Relaxed structures: Au3Fe on amorphous SiO2

The learned potential PET-MAD made the oxide and the electrode by melting and quenching. DFT then relaxed the atoms toward forces of 0.1 eV/Å.

A periodic stack of oxide and electrode (Au58Fe19O68Si34), relaxed in r2SCAN:
179
Lattice="10.5 0 0 0 10.5 0 0 0 26.4632" pbc="T T T"
Si 5.335 1.008 0.018
Si 2.198 7.233 0.114
O 6.471 7.629 0.155
O 3.909 1.681 0.318
O 1.719 5.688 0.276
Si 5.001 8.368 0.307
O 8.963 8.764 0.334
O 8.243 3.103 0.568
Si 7.857 7.823 1.016
Si 2.715 2.469 1.06
O 6.405 1.285 1.189
O 1.805 8.225 1.338
O 8.648 6.468 1.507
Si 7.757 2 1.724
O 1.734 1.49 1.882
O 4.65 8.527 1.867
O 8.864 0.849 2.084
O 3.363 3.537 2.104
O 7.33 8.539 2.356
Si 5.821 8.669 2.932
Si 1.539 8.779 2.861
O 10.462 9.275 2.861
Si 8.954 6.076 3.046
O 7.36 2.657 3.164
Si 9.535 0.044 3.356
Si 1.686 1.124 3.461
O 10.16 5.01 3.5
O 2.314 10.1 3.46
O 5.807 10.11 3.631
Si 3.485 3.515 3.728
O 7.578 5.569 3.745
O 2.127 7.542 3.753
O 5.557 7.437 3.911
O 0.155 1.051 4.01
O 9.585 7.194 4.116
O 2.491 2.308 4.247
O 4.966 3.091 4.182
O 3.174 5.025 4.26
Si 6.481 2.678 4.541
O 8.371 10.149 4.451
Si 2.676 6.465 4.839
Si 10.295 5.922 4.92
Si 6.797 10.252 4.919
O 6.544 1.278 5.387
Si 7.559 5.296 5.363
Si 5.508 7.512 5.513
O 7.072 3.78 5.564
O 1.246 6.09 5.604
O 3.893 7.14 5.751
O 9.101 5.432 5.936
O 6.216 8.996 5.865
O 6.504 6.34 6.046
Au 3.62 0.542 8.416
Au 1.548 2.661 8.403
Au 0.823 10.304 8.361
Au 4.48 3.37 8.529
Au 0.185 7.516 8.52
Au 2.958 8.263 8.486
Au 9.249 1.895 8.61
Au 6.5 1.212 8.729
Au 2.359 5.402 8.741
Au 5.181 6.132 8.715
Au 8.563 9.602 8.711
Au 10.042 4.672 8.767
Au 5.821 8.89 8.794
Au 7.248 3.968 8.871
Au 7.99 6.804 8.879
Au 3.11 2.257 10.694
Au 4.994 0.069 10.848
Au 0.545 1.217 10.768
Au 0.862 8.867 10.893
Au 0.692 6.153 10.998
Au 4.26 5.063 11.068
Au 3.706 7.94 11.092
Au 6.429 7.267 11.183
Au 8.428 4.989 11.266
Au 5.814 2.828 11.52
Au 8.509 2.293 11.555
Au 8.822 10.065 11.628
Au 0.496 3.7 12.08
Fe 2.546 10.401 12.084
Au 9.012 7.469 12.332
Fe 2.569 5.891 12.769
Fe 3.056 3.558 12.875
Au 6.677 0.617 13.049
Fe 4.035 1.401 13.092
Fe 1.737 1.746 13.172
Au 6.403 5.233 13.173
Fe 4.427 9.573 13.204
Fe 10.171 1.114 13.279
Fe 2.459 8.355 13.318
Fe 0.507 9.624 13.351
Fe 4.4 7.065 13.476
Fe 0.698 6.873 13.712
Au 6.666 8.287 13.774
Au 9.388 4.964 13.996
Fe 1.637 4.587 14.341
Fe 3.981 4.821 14.303
Fe 2.601 10.462 14.314
Au 5.68 2.84 14.611
Au 8.407 2.368 14.779
Fe 3.154 2.443 14.897
Fe 2.643 6.622 14.856
Fe 4.734 0.421 15.044
Au 9.145 7.896 15.086
Fe 3.819 8.649 15.124
Fe 1.349 8.549 15.246
Au 0.585 2.494 15.384
Au 7.222 10.266 15.597
Au 10.008 10.45 15.621
Au 7.349 4.83 15.741
Au 5.203 6.552 15.871
Au 0.385 6.032 16.217
Au 2.91 4.839 16.795
Au 2.878 10.262 17.003
Au 5.521 8.91 17.436
Au 5.474 1.201 17.494
Au 3.078 7.581 17.494
Au 2.946 2.339 17.63
Au 5.422 3.926 17.591
Au 8.253 1.072 17.811
Au 0.506 8.635 17.834
Au 8.255 8.74 17.782
Au 0.503 0.926 18.025
Au 0.373 3.644 17.984
Au 8.145 3.751 18.135
Au 6.685 6.399 18.106
Au 9.306 6.247 18.464
Au 1.435 6.011 18.931
O 3.25 9.471 20.289
O 3.261 1.833 20.478
O 4.553 4.31 20.481
O 7.795 0.174 20.57
O 4.936 7.061 20.616
O 9.905 8.867 20.727
O 5.744 2.025 21.012
Si 4.45 8.59 21.005
Si 2.882 0.375 21.092
O 5.552 9.8 21.063
Si 4.344 2.845 21.185
O 1.275 0.338 21.251
Si 6.448 0.63 21.377
Si 4.85 5.62 21.433
Si 8.547 9.51 21.417
Si 0.319 9.693 21.842
O 7.485 8.456 22.06
O 6.156 5.147 22.354
O 3.66 0.367 22.548
O 3.576 5.687 22.452
O 3.894 8.314 22.509
O 9.474 10.299 22.552
O 3.819 3.14 22.711
O 7.009 0.863 22.89
O 1.123 8.764 22.877
Si 4.058 9.585 23.49
Si 3.52 4.507 23.575
Si 6.89 8.361 23.59
O 5.648 9.419 23.892
Si 6.231 5.367 24.009
O 6.228 6.975 24.007
O 2.094 4.562 24.337
Si 7.363 1.368 24.379
O 8.361 2.642 24.378
O 8.276 8.503 24.4
Si 1.377 9.009 24.458
O 4.816 4.752 24.564
O 2.883 9.634 24.623
O 7.467 4.882 24.977
O 5.937 1.652 25.112
O 0.125 9.854 25.061
O 1.376 7.614 25.235
O 8.153 0.339 25.351
Si 9.064 9.521 25.374
Si 8.568 3.769 25.537
O 10.104 4.372 25.532
Si 1.239 4.476 25.738
O 3.793 7.441 26.21
O 5.115 9.912 26.299
O 1.754 3.125 26.425

A periodic stack of oxide and electrode (Au58Fe19O68Si34), relaxed in r2SCAN:
179
Lattice="10.5 0 0 0 10.5 0 0 0 27.3304" pbc="T T T"
O 1.199 5.005 0.021
O 3.36 9.585 0.248
O 2.404 2.68 0.698
O 4.982 7.578 0.978
O 9.757 6.61 1.113
Si 6.383 6.797 1.119
Si 0.256 5.352 1.303
O 7.529 7.886 1.429
O 9.944 3.955 1.494
Si 3.971 8.74 1.454
O 1.405 0.405 1.943
O 9.756 9.157 1.947
Si 9.011 7.723 2.046
Si 2.145 1.868 2.099
O 2.703 7.94 2.077
O 6.24 5.657 2.298
O 9.601 1.369 2.411
O 4.731 9.848 2.369
O 1.148 5.811 2.593
Si 10.456 10.473 2.59
Si 10.076 2.897 2.72
O 3.522 1.61 2.893
O 1.173 2.772 3.039
O 3.674 5.592 2.974
Si 2.442 6.66 3.032
Si 5.156 5.989 3.454
Si 4.265 0.333 3.554
O 8.796 7.164 3.56
O 5.264 7.631 3.729
O 9.296 3.667 3.874
O 0.204 9.993 4.138
O 5.485 0.976 4.417
O 2.339 7.324 4.508
O 3.33 9.947 4.53
O 8.22 0.997 4.579
O 6.958 3.252 5.017
Si 6.771 1.615 5.091
O 5.425 5.693 5.055
Si 8.487 3.86 5.243
Si 8.554 7.051 5.164
Si 5.552 7.338 5.334
Si 2.913 8.607 5.342
O 8.571 5.457 5.592
Si 0.093 9.384 5.64
O 7.104 7.668 5.674
O 9.706 8.02 5.785
Si 8.782 1.2 6.138
O 4.306 8.082 6.1
O 1.6 9.076 6.198
O 9.233 2.786 6.275
O 9.872 0.084 6.511
O 7.185 1.161 6.657
Au 4.305 4.396 8.827
Au 5.005 1.552 8.925
Au 6.548 6.451 8.893
Au 3.715 7.131 8.919
Au 2.275 2.279 8.96
Au 9.338 5.861 8.997
Au 10.086 2.963 9.071
Au 7.113 3.694 9.1
Au 1.571 5.094 9.061
Au 2.985 9.973 9.085
Au 0.92 7.896 9.248
Au 5.844 9.198 9.219
Au 8.612 8.684 9.32
Au 0.288 0.181 9.408
Au 7.791 0.939 9.418
Au 5.05 3.146 11.2
Au 8.882 4.184 11.219
Au 4.617 0.138 11.343
Au 5.078 6.031 11.292
Au 2.978 8.195 11.387
Au 7.693 6.98 11.488
Au 9.624 1.525 11.64
Fe 7.247 10.029 11.62
Au 10.474 6.553 11.661
Au 2.331 2.62 11.752
Au 2.455 5.437 11.878
Au 9.707 9.212 12.017
Au 1.642 0.062 12.313
Fe 6.875 1.835 12.447
Fe 5.562 8.401 12.418
Fe 6.824 4.315 12.633
Au 0.41 3.984 13.094
Fe 6.076 10.356 13.531
Fe 8.294 0.484 13.623
Au 4.219 1.694 13.616
Fe 4.01 7.079 13.608
Fe 7.553 8.619 13.584
Fe 3.806 9.423 13.58
Fe 8.434 2.918 13.717
Au 4.388 4.466 13.713
Fe 6.334 6.47 13.688
Au 1.3 8.012 13.668
Au 8.782 5.699 13.869
Fe 10.417 1.545 14.197
Fe 5.592 8.374 14.689
Fe 6.782 1.76 14.769
Fe 6.858 4.278 14.813
Au 2.116 5.614 14.991
Au 2.215 2.864 15.057
Au 9.835 9.471 15.116
Au 1.926 0.089 15.184
Fe 7.338 9.971 15.432
Fe 7.53 7.414 15.519
Fe 8.848 1.415 15.674
Au 10.174 3.784 15.761
Au 10.238 6.81 15.814
Au 4.768 0.069 15.877
Au 3.124 8.13 15.867
Au 5.174 6.092 16
Au 4.917 3.098 16.137
Fe 7.679 3.211 16.384
Au 1.3 1.737 17.54
Au 1.304 4.479 17.955
Au 0.03 9.765 18.003
Au 7.882 9.769 18.018
Au 1.378 7.207 18.083
Au 6.637 7.27 18.125
Au 6.519 1.745 18.238
Au 9.199 1.797 18.2
Au 2.637 9.743 18.216
Au 3.84 1.747 18.324
Au 6.536 4.547 18.269
Au 9.164 4.607 18.271
Au 3.88 4.502 18.376
Au 9.238 7.316 18.386
Au 3.998 7.212 18.48
Au 5.273 9.732 18.503
O 10.453 2.028 20.39
O 2.286 0.967 21.149
O 5.925 4.438 21.218
O 4.746 10.194 21.278
Si 0.704 0.969 21.436
O 10.356 7.181 21.471
O 0.11 9.966 21.479
Si 10.013 3.007 21.66
O 8.399 3.071 21.658
Si 3.744 0.916 21.808
O 4.489 2.325 21.823
O 0.077 4.518 21.859
Si 7.343 4.241 22.051
O 8.206 5.607 22.065
Si 9.805 5.88 22.289
Si 10.486 8.588 22.317
Si 5.09 3.679 22.447
O 0.288 1.975 22.689
Si 4.682 9.512 22.778
O 3.936 8.08 22.857
O 1.315 8.447 23.233
O 9.103 8.579 23.201
O 3.645 0.215 23.295
O 6.489 3.637 23.344
O 3.907 4.364 23.276
O 6.057 9.572 23.617
O 9.942 6.252 23.892
Si 2.668 7.868 23.882
O 2.532 6.309 24.278
Si 8.969 7.469 24.411
O 7.532 6.751 24.609
O 10.194 0.347 24.653
Si 3.609 5.157 24.662
O 4.995 5.883 25.097
O 3.035 8.692 25.206
Si 6.16 9.746 25.243
Si 6.271 6.712 25.629
O 7.624 10.348 25.626
O 4.873 0.106 25.742
O 9.373 8.392 25.702
Si 9.224 10.034 25.735
O 3.004 4.119 25.762
O 2.154 0.573 25.851
Si 0.607 1.035 25.871
O 5.944 8.277 25.879
O 0.721 2.654 26.041
Si 3.363 10.025 26.05
Si 1.837 3.607 26.793
O 10.072 0.275 26.962
O 6.695 6.059 27.047

A periodic stack of oxide and electrode (Au58Fe19O68Si34), relaxed in r2SCAN:
179
Lattice="10.5 0 0 0 10.5 0 0 0 27.8199" pbc="T T T"
O 3.76 2.1 0.021
Si 2.719 5.134 0.226
Si 1.464 9.356 0.49
O 0.411 1.864 0.55
O 1.146 5.309 0.622
Si 0.115 6.569 0.609
O 0.938 7.909 0.922
O 5.993 8.07 1.347
O 3.538 4.315 1.382
Si 3.655 2.685 1.548
O 9.432 6.481 1.693
O 1.47 10.317 1.785
Si 0.991 1.356 1.995
O 4.922 2.04 2.303
O 2.305 2.233 2.328
O 6.71 10.472 2.438
Si 6.505 8.846 2.671
O 10.354 1.466 3.148
Si 6.011 1.25 3.2
Si 9.065 6.973 3.185
O 7.919 8.15 3.159
O 5.232 8.683 3.679
O 6.967 2.433 3.77
O 8.521 5.645 3.926
O 10.474 7.36 3.941
O 2.949 10.273 4.424
O 5.393 0.569 4.541
Si 10.14 1.957 4.694
O 10.199 3.586 4.656
Si 4.486 9.724 4.688
O 4.256 4.31 4.808
O 1.937 5.577 4.963
Si 9.209 4.795 5.121
Si 0.783 6.715 5.224
Si 7.335 2.648 5.349
O 8.675 1.627 5.42
O 0.849 1.242 5.503
Si 2.335 0.605 5.724
O 7.941 4.08 5.825
Si 3.341 5.336 5.784
O 3.371 1.846 5.958
Si 4.346 3.129 5.992
O 10.091 5.858 5.991
O 1.495 7.935 5.991
O 4.39 9.029 6.13
O 5.909 2.635 6.191
O 3.684 6.764 6.427
Si 2.966 8.334 6.724
Au 9.006 9.434 6.877
O 2.314 10.034 6.947
O 3.564 4.196 7.014
Au 7.463 7.922 8.616
Au 7.431 0.226 8.699
Au 8.621 5.373 8.771
Au 10.26 7.907 8.783
Au 10.208 0.204 8.983
Au 7.113 2.963 9.004
Au 2.552 7.941 9.114
Au 9.917 2.907 9.182
Au 0.777 5.357 9.189
Au 3.441 5.36 9.438
Au 2.436 0.186 9.471
Au 6.074 5.662 9.531
Au 2.162 2.91 9.694
Au 5.083 0.52 9.969
Au 5.152 8.307 10.04
Au 4.823 3.167 10.556
Au 8.085 1.41 11.178
Au 7.791 8.95 11.246
Au 9.575 6.554 11.288
Au 0.5 8.976 11.273
Au 0.493 1.376 11.405
Au 7.902 4.28 11.399
Au 1.879 6.394 11.652
Fe 3.227 9.335 11.71
Fe 3.191 1.113 12.003
Au 4.602 6.423 12.022
Au 0.12 4.069 12.138
Fe 5.796 1.239 12.383
Fe 5.394 9.726 12.358
Au 2.841 3.756 12.61
Au 7.307 6.665 12.893
Fe 9.277 10.391 12.912
Au 5.696 4.027 13.117
Fe 1.094 10.32 13.386
Au 9.811 7.934 13.674
Fe 7.696 1.207 13.788
Au 2.265 7.979 13.798
Fe 7.492 9.411 13.789
Fe 3.558 10.265 13.768
Fe 10.31 1.744 13.911
Fe 4.366 1.942 13.914
Au 8.415 3.711 14.041
Fe 2.194 1.55 14.23
Au 5.218 7.926 14.291
Fe 5.717 0.185 14.5
Au 3.553 5.633 14.63
Au 0.938 4.007 14.831
Fe 9.984 10.416 15.144
Au 6.498 5.481 15.399
Au 9.46 5.735 15.511
Fe 1.845 10.113 15.503
Au 6.233 2.469 15.71
Fe 7.645 0.109 15.809
Fe 8.959 1.86 15.802
Fe 3.809 0.775 15.875
Au 7.893 7.967 15.888
Fe 0.82 1.585 15.966
Au 3.366 3.294 15.995
Au 0.334 8.085 16.184
Au 3.062 7.714 16.413
Au 5.509 9.269 16.634
Au 10.37 3.289 17.751
Au 9.987 0.38 17.865
Au 7.638 3.065 18.04
Au 3.437 5.361 17.968
Au 0.826 5.86 17.957
Au 2.194 1.793 18.164
Au 4.86 2.918 18.337
Au 6.063 5.477 18.271
Au 1.906 9.47 18.313
Au 7.287 0.317 18.354
Au 8.71 5.622 18.369
Au 4.429 0.233 18.628
Au 7.139 8.007 18.637
Au 9.846 8.259 18.714
Au 4.36 7.892 18.804
O 7.741 1.179 20.784
O 10.112 2.225 21.241
O 10.216 10.065 21.34
Si 9.251 0.873 21.5
O 0.254 7.32 21.592
O 0.818 4.618 21.862
O 5.835 10.373 22.056
Si 6.971 1.024 22.263
Si 10.451 8.761 22.324
Si 0.103 3.241 22.394
Si 0.808 6.104 22.548
O 8.459 0.738 22.943
O 9.022 8.574 23.029
O 2.282 6.589 23.051
O 3.916 8.692 23.099
O 6.291 2.101 23.289
O 9.343 3.701 23.338
O 1.239 8.97 23.328
O 1.067 2.346 23.359
Si 5.196 9.628 23.376
Si 2.553 8.051 23.729
O 10.335 6.025 23.86
O 6.479 8.828 23.94
Si 8.055 8.689 24.296
O 4.744 0.312 24.399
Si 9.768 4.677 24.581
Si 5.646 1.635 24.731
Si 0.989 2.458 24.98
O 8.142 7.312 25.075
O 0.546 3.987 25.31
O 2.748 7.879 25.332
O 8.551 9.879 25.259
O 4.811 2.819 25.426
O 2.393 2.011 25.596
O 8.573 4.91 25.642
O 10.387 1.532 25.686
O 6.732 1.175 25.823
Si 8.435 6.385 26.328
Si 3.522 2.814 26.406
Si 7.723 0.081 26.453
O 5.066 7.99 26.603
O 2.985 4.308 26.674
Si 3.474 7.906 26.789
O 9.877 6.685 26.994
Si 10.266 0.957 27.188
O 0.463 9.998 27.216
O 7.068 9.382 27.282
O 7.225 6.647 27.364
O 8.691 0.845 27.482
Si 6.335 7.995 27.6
O 2.923 9.178 27.629
O 3.258 6.607 27.719

A periodic stack of oxide and electrode (Au58Fe19O68Si34), relaxed in r2SCAN:
179
Lattice="10.5 0 0 0 10.5 0 0 0 26.7629" pbc="T T T"
O 6.279 5.271 0.247
Si 7.553 4.279 0.283
Si 4.737 5.684 0.526
O 8.911 5.023 0.746
O 2.834 2.295 0.84
O 0.284 3.08 0.772
O 8.815 9.811 1.097
O 7.348 3.049 1.315
O 0.913 5.598 1.332
O 4.58 7.078 1.34
Si 3.573 8.342 1.333
Si 10.255 4.465 1.445
O 4.093 4.544 1.462
Si 3.721 3.062 1.943
O 2.136 7.888 1.923
O 5.066 2.189 2.116
O 9.977 7.659 2.061
O 4.2 9.523 2.231
Si 0.905 6.919 2.281
Si 9.31 9.073 2.448
Si 6.552 2.571 2.635
O 9.963 4.284 3.037
O 2.795 3.226 3.257
O 10.469 9.826 3.288
O 7.405 1.402 3.408
O 7.984 9 3.37
O 6.342 3.757 3.737
O 0.916 6.367 3.818
O 7.263 6.478 3.751
Si 4.461 9.693 3.799
O 0.647 1.706 3.89
O 4.903 0.697 4.21
Si 7.049 8.037 4.243
Si 0.074 5.068 4.335
O 5.547 8.595 4.282
Si 1.79 2.738 4.41
Si 0.124 0.319 4.548
O 3.05 9.572 4.586
Si 7.838 1.246 4.991
O 1.075 4.031 5.083
O 9.187 0.465 5.231
Si 6.552 3.613 5.344
O 9.346 5.531 5.289
Si 7.839 6.102 5.266
O 2.647 1.836 5.437
O 7.926 2.765 5.561
Si 2.666 0.213 5.702
Si 5.209 1.082 5.775
O 7.646 7.666 5.755
O 1.079 10.36 5.798
O 6.719 0.488 5.918
O 5.322 2.709 5.939
O 6.793 5.073 5.976
O 4.059 0.271 6.615
Au 10.15 1.555 8.694
Au 8.085 3.533 8.826
Au 6.766 8.358 8.78
Au 9.489 9.099 8.807
Au 7.426 0.704 8.947
Au 2.305 2.173 8.856
Au 5.103 2.672 8.944
Au 6.027 5.633 8.946
Au 3.874 7.694 8.854
Au 0.386 4.301 9.023
Au 8.8 6.324 9.03
Au 1.143 7.083 8.962
Au 1.761 9.858 9.033
Au 3.2 4.884 9.168
Au 4.736 10.361 9.24
Au 9.711 0.259 11.031
Au 6.418 3.766 11.049
Au 3.525 1.522 11.212
Au 9.365 3.14 11.341
Au 4.652 6.5 11.259
Au 10.115 7.763 11.289
Au 6.163 8.822 11.441
Au 3.294 9.121 11.407
Au 1.466 5.608 11.455
Au 7.012 1.02 11.739
Fe 3.753 4.111 11.816
Au 8.209 5.699 11.922
Au 1.434 3.088 12.562
Au 1.391 0.213 12.66
Fe 5.133 2.569 13.016
Au 8.476 9.254 12.967
Fe 4.86 0.076 13.075
Fe 5.413 4.954 13.169
Fe 3.292 5.805 13.343
Au 1.554 7.864 13.281
Fe 7.43 3.211 13.356
Fe 6.603 7.176 13.5
Fe 4.337 7.852 13.534
Au 9.476 1.37 13.653
Fe 3.31 1.583 13.853
Au 9.792 4.218 14.072
Au 9.468 6.957 14.066
Fe 6.23 9.374 14.17
Fe 6.543 1.26 14.309
Fe 3.662 3.755 14.276
Fe 7.323 5.252 14.408
Fe 3.228 9.664 14.422
Fe 5.823 3.581 14.965
Fe 5.093 6.158 15.05
Au 1.566 5.311 15.212
Fe 4.795 0.672 15.327
Au 1.324 2.532 15.335
Au 0.735 10.369 15.325
Fe 3.106 7.407 15.402
Fe 4.931 8.678 15.607
Au 8.348 10.166 15.663
Au 8.198 2.636 15.798
Au 7.414 7.552 15.938
Au 0.524 7.797 16.129
Au 3.905 4.489 16.846
Au 6.984 4.942 17.008
Au 2.846 9.556 16.985
Au 5.776 2.452 17.374
Au 3.118 1.792 17.462
Au 4.909 7.005 17.627
Au 5.501 10.289 17.622
Au 1.336 3.986 17.845
Au 0.425 1.22 17.952
Au 9.967 6.181 18.138
Au 2.221 6.645 18.088
Au 8.105 0.974 18.159
Au 9.169 3.542 18.176
Au 9.407 9.025 18.244
Au 7.459 6.973 18.701
Au 1.448 9.204 19.205
Au 4.158 8.813 19.565
Au 6.928 9.397 19.703
O 4.962 4.147 19.907
O 2.671 2.429 20.929
O 7.516 3.462 20.928
O 10.365 3.454 21.007
Si 3.753 3.708 20.974
Si 6.091 4.249 21.144
O 2.446 4.738 21.124
O 9.024 1.251 21.355
O 0.003 9.344 21.431
Si 1.445 3.447 21.471
Si 8.912 2.866 21.562
O 6.438 5.786 21.566
O 8.687 7.173 21.728
Si 9.781 0.133 22.226
O 4.927 3.632 22.169
Si 9.653 8.28 22.387
Si 7.407 6.595 22.578
O 8.815 9.57 23.033
O 8.744 3.12 23.146
O 1.333 3.233 23.073
O 0.279 0.836 23.281
O 6.78 7.886 23.317
O 0.026 7.533 23.517
O 7.911 5.573 23.713
O 2.211 5.499 23.788
O 3.36 7.765 24.247
Si 1.253 4.295 24.267
Si 8.682 4.274 24.273
O 5.092 9.756 24.375
O 10.213 4.681 24.596
Si 6.416 8.772 24.62
Si 0.516 0.425 24.836
O 1.18 9.457 24.855
Si 2.762 6.444 24.955
Si 0.447 8.02 25.016
Si 4.229 8.676 25.254
O 7.869 3.724 25.55
O 7.459 9.577 25.508
O 9.615 0.403 25.63
O 5.585 7.805 25.647
O 1.442 1.409 25.661
O 1.924 3.857 25.658
O 1.42 6.964 25.733
O 3.84 5.779 25.94
O 9.634 8.238 25.921
Si 8.864 9.628 26.262
O 3.423 8.994 26.611
Si 1.592 2.65 26.665

A periodic stack of oxide and electrode (Au58Fe19O68Si34), relaxed in r2SCAN:
179
Lattice="10.5 0 0 0 10.5 0 0 0 27.4963" pbc="T T T"
O 5.502 4.566 0.073
Si 0.531 6.241 0.248
O 1.173 1.955 0.427
Si 0.232 3.296 0.586
O 4.413 8.22 0.729
O 7.244 9.703 0.736
O 0.763 4.777 0.92
O 0.696 9.888 0.945
O 0.069 7.337 1.354
Si 5.395 5.288 1.506
O 6.625 6.411 1.646
O 3.904 5.895 1.712
O 9.623 3.046 1.753
Si 3.757 7.503 2.018
Si 0.783 8.653 2.002
Si 7.253 10.186 2.249
O 5.989 0.748 2.252
O 2.294 8.143 2.285
O 8.713 0.335 2.563
O 5.976 4.481 2.834
O 8.638 5.172 3.055
Si 7.11 5.693 3.063
Si 9.413 3.762 3.196
O 4.617 7.73 3.337
O 7 9.017 3.346
O 0.072 9.206 3.371
Si 5.245 1.004 3.641
Si 9.835 0.126 3.73
O 0.53 1.261 3.877
O 3.906 1.889 3.891
O 0.375 3.883 3.931
O 8.535 2.822 4.171
Si 5.943 8.068 4.191
O 6.818 6.668 4.307
O 4.869 10.084 4.324
O 6.365 1.667 4.598
Si 0.739 2.586 4.849
O 8.982 0.359 5.125
Si 3.504 1.878 5.496
Si 8.752 1.942 5.528
O 2.16 2.729 5.575
O 5.462 8.332 5.755
Si 4.719 9.805 5.995
O 3.368 0.349 6.087
O 10.185 2.463 6.09
Si 6.137 1.759 6.196
O 4.732 2.581 6.367
O 5.901 0.237 6.717
O 7.608 2.257 6.651
Au 3.718 8.759 8.286
Au 0.923 8.619 8.665
Au 0.794 0.811 8.757
Au 6.458 5.923 9.031
Au 8.945 7.286 9.032
Au 6.333 8.569 9.047
Au 6.201 0.739 9.259
Au 3.872 3.493 9.269
Au 8.854 9.918 9.291
Au 8.963 2.065 9.436
Au 1.06 3.456 9.362
Au 3.432 0.717 9.492
Au 3.77 6.213 9.469
Au 9.045 4.709 9.595
Au 6.537 3.357 9.85
Au 1.032 6.16 9.865
Au 2.657 8.52 10.987
Fe 2.674 2.528 11.339
Fe 4.958 1.795 11.388
Au 1.157 0.456 11.457
Au 10.281 8.495 11.486
Au 7.511 8.327 11.635
Au 7.515 0.852 11.715
Fe 3.629 4.705 11.706
Au 5.092 9.694 11.747
Au 6.965 5.431 11.767
Fe 1.348 4.309 11.929
Au 9.554 2.808 12.185
Au 4.656 7.025 12.195
Au 9.732 5.892 12.26
Fe 1.99 6.362 12.547
Fe 6.41 3.075 12.689
Fe 3.259 0.829 12.806
Fe 4.099 2.952 13.085
Au 9.738 0.185 13.324
Fe 1.653 2.517 13.379
Fe 5.469 1.15 13.539
Au 1.674 8.846 13.583
Fe 5.053 4.899 13.725
Fe 2.674 4.658 13.823
Fe 0.3 4.287 13.987
Au 6.894 7.022 14.032
Fe 7.739 1.868 14.17
Au 7.213 9.762 14.204
Au 8.151 4.453 14.293
Au 9.5 8.017 14.252
Au 4.09 9.672 14.696
Fe 9.955 2.448 14.806
Fe 5.766 2.995 14.864
Fe 3.675 1.866 14.965
Au 3.881 6.848 15.048
Au 1.111 6.411 15.138
Au 1.4 0.668 15.199
Fe 1.751 3.381 15.544
Fe 3.863 4.101 15.629
Au 6.104 5.302 16.081
Au 9.252 10.433 16.073
Au 5.786 0.784 16.218
Au 6.008 8.395 16.311
Au 2.094 8.705 16.37
Au 8.473 6.816 16.517
Au 7.989 2.599 16.63
Au 10.02 4.543 16.662
Au 0.475 2.089 17.59
Au 3.328 2.254 17.659
Au 2.025 4.776 17.833
Au 0.432 7.103 17.963
Au 0.497 9.932 18.325
Au 4.652 4.737 18.418
Au 7.45 4.794 18.354
Au 3.329 7.232 18.374
Au 3.296 10.085 18.427
Au 8.525 8.626 18.529
Au 6.01 2.258 18.601
Au 8.539 0.85 18.668
Au 6.029 9.986 18.718
Au 6.072 7.213 18.768
O 8.65 4.369 20.375
O 0.603 3.022 20.734
O 0.522 5.751 20.683
Si 10.213 4.354 20.986
O 1.772 0.591 21.661
O 1.801 8.222 21.702
Si 8.055 4.74 21.914
Si 1.229 6.666 21.894
Si 0.877 1.948 21.956
O 7.951 6.354 21.975
O 8.884 8.797 22.006
O 9.877 1.233 22.135
O 2.356 5.599 22.406
O 6.723 4.023 22.452
O 9.537 4.307 22.521
Si 1.671 9.673 22.515
Si 9.354 10.248 22.666
Si 8.945 7.355 22.796
O 10.486 6.87 22.889
O 1.646 2.982 23.051
O 4.154 3.777 23.265
O 0.247 9.726 23.336
O 7.96 0.067 23.396
Si 2.608 4.31 23.397
Si 5.712 3.487 23.641
O 2.725 9.86 23.726
O 6.048 1.899 23.865
O 8.473 7.194 24.329
Si 7.339 1.103 24.448
O 8.534 2.163 24.778
O 2.369 5.063 24.854
O 6.043 4.245 25.014
O 1.839 7.837 24.996
Si 2.289 9.412 25.231
Si 2.552 6.496 25.632
O 7.074 0.265 25.808
O 4.123 6.855 25.84
Si 8.641 6.929 25.917
O 1.243 10.434 25.969
O 3.623 9.443 26.128
O 6.069 8.454 26.205
Si 8.874 2.388 26.342
O 7.549 5.822 26.389
Si 6.694 4.45 26.477
O 10.037 6.318 26.469
O 8.578 8.457 26.479
O 10.06 3.444 26.602
Si 4.556 8.22 26.625
Si 7.279 9.4 26.678
O 7.538 3.12 26.929
O 9.484 0.977 26.969
O 2.002 6.515 27.149
Si 0.546 0.543 27.322
